Relaxed structures: F-43m BAs(110) on R-3c Al2O3(01-12)

3 cells of BAs(110) on 2 of Al2O3(01-12), with [001] along [2-1-10]; the film is strained by +0.9% and −0.7% in the plane and +0.2% along its normal. The learned potential PET-MAD placed the film on the substrate, for up to three pairs of terminations. DFT then relaxed up to 6 Å on each side of the interface, with the rest of the substrate held and the rest of the film rigid, and the same atoms of each slab alone.

The strained slab of F-43m BAs(110) alone (42 As and 42 B atoms), relaxed in r2SCAN+rVV10:
84
Lattice="4.7491 0 0 0 10.229 0 0 0 35.84" pbc="T T F"
As 1.454 2.719 6.747
As 1.453 6.128 6.746
As 1.454 9.537 6.747
B 2.446 1.013 7.285
B 2.447 4.424 7.285
B 2.446 7.832 7.285
As 3.943 1.014 8.608
B 0.357 2.719 8.597
As 3.943 4.423 8.608
B 0.357 6.129 8.596
As 3.943 7.834 8.608
B 0.358 9.538 8.596
B 2.726 1.015 10.312
As 1.546 2.72 10.291
B 2.726 4.425 10.312
As 1.545 6.129 10.29
B 2.726 7.834 10.312
As 1.546 9.539 10.29
As 3.925 1.016 11.991
B 0.36 2.72 11.991
As 3.925 4.425 11.991
B 0.36 6.13 11.991
As 3.925 7.835 11.991
B 0.36 9.539 11.991
B 2.735 1.015 13.685
As 1.55 2.72 13.685
B 2.735 4.425 13.685
As 1.55 6.13 13.685
B 2.735 7.835 13.685
As 1.55 9.54 13.685
As 3.925 1.016 15.379
B 0.36 2.72 15.38
As 3.925 4.425 15.379
B 0.36 6.13 15.38
As 3.925 7.835 15.379
B 0.36 9.539 15.38
B 2.735 1.015 17.074
As 1.55 2.72 17.073
B 2.735 4.425 17.074
As 1.55 6.13 17.073
B 2.735 7.835 17.074
As 1.55 9.54 17.073
As 3.925 1.016 18.768
B 0.36 2.72 18.768
As 3.925 4.425 18.768
B 0.36 6.13 18.768
As 3.925 7.835 18.768
B 0.36 9.539 18.768
B 2.735 1.015 20.463
As 1.55 2.72 20.462
B 2.735 4.425 20.463
As 1.55 6.13 20.462
B 2.735 7.835 20.463
As 1.55 9.54 20.462
As 3.925 1.016 22.156
B 0.36 2.72 22.157
As 3.925 4.425 22.156
B 0.36 6.13 22.157
As 3.925 7.835 22.156
B 0.36 9.539 22.157
B 2.735 1.015 23.851
As 1.55 2.72 23.851
B 2.735 4.425 23.851
As 1.55 6.13 23.851
B 2.735 7.835 23.851
As 1.55 9.54 23.851
As 3.919 1.017 25.543
B 0.353 2.72 25.526
As 3.919 4.427 25.543
B 0.353 6.13 25.526
As 3.919 7.837 25.543
B 0.353 9.54 25.526
B 2.731 1.014 27.248
As 1.572 2.721 27.232
B 2.731 4.424 27.248
As 1.572 6.131 27.232
B 2.731 7.833 27.248
As 1.572 9.54 27.232
B 0.086 2.722 28.557
B 0.086 6.132 28.557
B 0.086 9.541 28.557
As 3.842 1.016 29.078
As 3.842 4.426 29.078
As 3.842 7.835 29.078
